Relaxed surfaces of La3AlO6 (Cmc21)

Miller indices refer to the conventional cell with roughly a = 9.3 Å, b = 11.7 Å, c = 5.6 Å. A slab's termination, or an adsorbate's site, needn't be the most stable one. Unless it was free, the lattice is the bulk crystal's, which may come from another functional.

A (110) slab (4 Al, 12 La and 24 O atoms), relaxed in r2SCAN+rVV10:
40
Lattice="5.627 0 0 0 7.496 0 0 0 29.5109" pbc="T T F"
La 3.082 3.727 8.17
O 2.482 6.009 8.154
O 2.292 1.585 8.342
Al 3 0.051 8.905
O 4.721 0.195 9.244
O 4.73 3.773 9.647
La 0.444 5.805 9.731
O 1.898 3.908 10.062
La 0.611 1.888 10.265
O 2.089 7.376 10.479
O 4.983 5.929 11.845
La 3.443 3.875 11.887
O 4.737 1.915 12.167
O 1.928 2.091 12.342
La 3.258 0.149 12.549
O 1.979 5.526 13.189
Al 0.227 5.701 13.385
O 4.999 4.256 13.989
La 0.451 2.099 14.125
O 5.254 7.026 14.411
O 2.441 0.47 15.099
La 3.264 5.397 15.386
O 2.185 3.24 15.522
Al 3.04 1.795 16.126
O 4.793 1.97 16.321
La 0.445 7.347 16.962
O 4.742 5.405 17.169
O 1.924 5.581 17.344
La 0.629 3.621 17.623
O 2.169 1.567 17.666
O 4.902 0.12 19.032
La 3.424 5.608 19.246
O 4.712 3.588 19.449
La 3.258 1.69 19.78
O 1.917 3.723 19.864
O 1.908 7.3 20.267
Al 0.187 7.445 20.606
O 5.106 5.911 21.169
La 0.268 3.769 21.341
O 5.295 1.487 21.357

A (110) slab (6 Al, 18 La and 36 O atoms), relaxed in r2SCAN+rVV10 with the first 26 atoms held:
60
Lattice="5.627 0 0 0 7.496 0 0 0 36.8139" pbc="T T F"
O 4.987 4.272 13.951
La 0.43 2.106 14.133
O 5.213 7.034 14.388
O 2.399 0.462 15.123
La 3.244 5.39 15.378
O 2.173 3.224 15.56
Al 3.02 1.771 16.163
O 4.774 1.958 16.312
La 0.43 7.365 16.948
O 4.731 5.418 17.169
O 1.917 5.613 17.324
La 0.629 3.614 17.629
O 2.173 1.511 17.715
O 4.987 0.179 19.099
La 3.443 5.571 19.185
O 4.731 3.573 19.49
O 1.917 3.768 19.645
La 3.244 1.821 19.866
O 1.96 7.228 20.502
Al 0.206 7.415 20.651
O 4.987 5.962 21.254
La 0.43 3.796 21.436
O 5.213 1.227 21.691
O 2.399 2.152 22.426
La 3.244 7.079 22.681
O 2.173 4.914 22.863
O 2.474 6.017 8.148
La 3.07 3.731 8.164
O 2.276 1.593 8.339
Al 2.99 0.061 8.9
O 4.712 0.211 9.231
O 4.717 3.779 9.641
La 0.431 5.816 9.712
O 1.884 3.916 10.055
La 0.599 1.896 10.265
O 2.079 7.384 10.475
O 4.973 5.949 11.822
La 3.434 3.885 11.876
O 4.724 1.922 12.166
O 1.916 2.103 12.351
La 3.244 0.16 12.549
O 1.965 5.537 13.191
Al 0.21 5.719 13.362
Al 3.024 3.466 23.452
O 4.779 3.649 23.623
La 0.431 1.53 24.265
O 4.729 7.083 24.463
O 1.91 7.264 24.648
La 0.62 5.301 24.938
O 2.159 3.237 24.992
O 4.892 1.802 26.339
La 3.413 7.29 26.549
O 4.698 5.27 26.759
La 3.245 3.37 27.102
O 1.904 5.406 27.172
O 1.898 1.479 27.583
Al 0.176 1.629 27.914
O 5.09 0.097 28.475
La 0.256 5.455 28.65
O 5.287 3.169 28.666
